Relaxed point defects in Ru4Tl4O13 (Pmma)

Each is one defect in a periodic cell, named by the atoms that it adds and removes. Nearby atoms may have rearranged, and its site needn't be the most stable one. Unless it was free, the lattice is the bulk crystal's, which may come from another functional.

One O vacancy (O103Ru32Tl32, net moment 0.2 μB), relaxed in r2SCAN:
167
Lattice="-0.0145 -14.4732 0 -7.2386 7.2294 -10.2616 7.2386 -7.2294 -10.2616" pbc="T T T"
O -0.453 -13.109 -19.232
O -0.452 -8.594 -19.234
O -0.444 -5.876 -19.23
O -0.447 -1.354 -19.227
Tl 1.789 -12.656 -17.961
O -1.854 0.001 -17.184
O -1.837 -7.24 -17.15
O -0.398 -12.265 -16.684
O -0.399 -9.4 -16.661
O -0.372 -5.098 -16.667
O -0.429 -2.245 -16.681
O 1.804 -7.235 -16.639
O 1.802 -10.853 -16.027
O 1.806 -3.616 -16.027
Tl 0.035 -14.484 -15.457
Tl 3.559 -14.459 -15.457
Ru -0.016 -10.854 -15.397
Tl -0.007 -7.233 -15.409
Ru -0.005 -3.621 -15.392
O -1.824 -10.856 -14.741
O -1.815 -3.628 -14.734
O -1.839 -7.241 -14.199
O -1.874 -0.007 -14.181
O 3.214 -16.696 -14.109
O 3.247 -12.283 -14.115
O 0.38 -12.247 -14.109
O -4.012 -9.432 -14.121
O 0.347 -9.374 -14.13
O 3.242 -9.388 -14.134
O -3.984 -5.082 -14.121
O 0.366 -5.082 -14.134
O 3.261 -5.096 -14.13
O -4.007 -2.216 -14.111
O 0.362 -2.186 -14.115
O -3.985 2.173 -14.12
O 1.804 -7.235 -13.659
O 1.797 -14.471 -13.585
Tl 5.409 -19.837 -12.789
Ru 1.806 -16.277 -12.839
Tl 5.434 -16.315 -12.799
Ru 1.788 -12.666 -12.839
Tl -1.84 -12.628 -12.799
Tl 5.416 -12.615 -12.797
Tl -1.815 -9.106 -12.789
Tl 5.431 -9.095 -12.789
Ru 1.804 -9.037 -12.846
Tl -1.823 -5.374 -12.789
Ru 1.805 -5.433 -12.846
Tl -1.808 -1.855 -12.797
O 1.813 -10.845 -12.23
O -5.441 -3.626 -12.23
O 1.795 -3.624 -12.23
O -5.428 3.615 -12.23
O 3.181 -15.835 -11.568
O 0.413 -13.108 -11.568
O 3.183 -13.089 -11.559
O -4.056 -8.602 -11.573
O 0.425 -8.598 -11.571
O 3.182 -8.595 -11.569
O -4.054 -5.875 -11.571
O 0.427 -5.874 -11.569
O 3.183 -5.871 -11.571
O -4.052 -1.371 -11.566
O 0.426 -1.381 -11.559
O -4.048 1.362 -11.569
O 5.418 -14.463 -11.022
O -1.815 -7.235 -11.024
O 5.423 -7.234 -11.024
O -1.81 -0.006 -11.022
Tl 3.61 -18.083 -10.29
Ru 3.608 -14.466 -10.271
Tl -0.016 -10.86 -10.29
Tl 3.619 -10.854 -10.283
Tl 7.231 -10.856 -10.264
Ru -3.626 -7.24 -10.27
Ru -0.006 -7.233 -10.273
Ru 3.614 -7.237 -10.273
Tl -3.623 -3.614 -10.264
Tl -0.01 -3.615 -10.283
Ru -3.621 -0.005 -10.269
Ru 0 -0.004 -10.271
Tl -3.618 3.606 -10.27
O 1.797 -14.471 -9.523
O -5.442 -7.242 -9.55
O 1.804 -7.235 -9.515
O -5.434 -0.005 -9.53
O 4.036 -15.834 -8.975
O -0.442 -13.109 -8.975
O 4.043 -13.107 -8.976
O -3.192 -8.605 -8.97
O -0.428 -8.61 -8.98
O 4.031 -8.614 -8.981
O -3.184 -5.886 -8.966
O -0.423 -5.856 -8.981
O 4.036 -5.86 -8.98
O -3.186 -1.364 -8.969
O -0.435 -1.362 -8.976
O -3.178 1.354 -8.972
O 5.411 -18.081 -8.306
O -1.817 -10.862 -8.306
O 5.405 -10.854 -8.318
O -1.797 -3.615 -8.318
Tl 1.792 -12.597 -7.764
Tl 1.811 -9.104 -7.754
Tl 1.797 -5.365 -7.754
Tl -5.431 -1.884 -7.756
Tl 1.816 -1.872 -7.764
Tl -5.437 1.873 -7.756
Ru 5.419 -16.269 -7.699
Ru 5.417 -12.662 -7.699
Tl -5.433 -9.058 -7.699
Ru -1.802 -9.048 -7.711
Ru 5.422 -9.033 -7.701
Ru -1.814 -5.436 -7.701
Ru 5.411 -5.422 -7.711
Ru -1.808 -1.808 -7.699
Ru -1.811 1.8 -7.699
O -1.776 -7.241 -6.922
O -1.793 0 -6.888
O 3.959 -16.631 -6.414
O -0.365 -12.311 -6.414
O 3.991 -12.276 -6.413
O -3.247 -9.448 -6.422
O -0.377 -9.438 -6.421
O 3.96 -9.4 -6.415
O -0.352 -5.07 -6.415
O -3.201 -4.995 -6.42
O 3.985 -5.032 -6.421
O -0.382 -2.193 -6.413
O -3.258 -2.142 -6.405
O -3.231 2.16 -6.399
O 1.797 -14.471 -6.334
O 1.804 -7.235 -6.316
O 1.803 -10.856 -5.787
O 1.806 -3.614 -5.787
Ru 3.602 -18.083 -5.139
Tl -0.011 -14.475 -5.139
Tl 3.605 -14.468 -5.139
Ru -3.629 -10.859 -5.135
Ru -0.008 -10.86 -5.139
Ru 3.611 -10.854 -5.136
Tl -0.002 -7.239 -5.128
Tl 3.611 -7.231 -5.128
Ru -3.625 -3.619 -5.131
Ru -0.003 -3.616 -5.136
Tl -3.623 -0.007 -5.147
O -1.821 -10.858 -4.479
O -1.816 -3.612 -4.472
O 0.368 -12.282 -3.859
O 0.355 -9.413 -3.858
O -1.756 -7.233 -3.92
O 0.354 -2.158 -3.859
O -1.791 0 -3.937
O 0.377 -5.025 -3.849
O 1.797 -14.471 -3.388
O 1.804 -7.235 -3.378
Ru 1.799 -16.275 -2.573
Ru 1.795 -12.668 -2.573
Ru 1.807 -9.044 -2.572
Ru 1.802 -5.425 -2.572
O 0.411 -13.112 -1.311
O 0.418 -8.602 -1.307
O 0.421 -5.87 -1.305
O 0.424 -1.366 -1.309
Tl -0.012 -10.846 -0.008
Ru -0.009 -7.235 -0.007
Ru -0.005 -0.001 -0.008
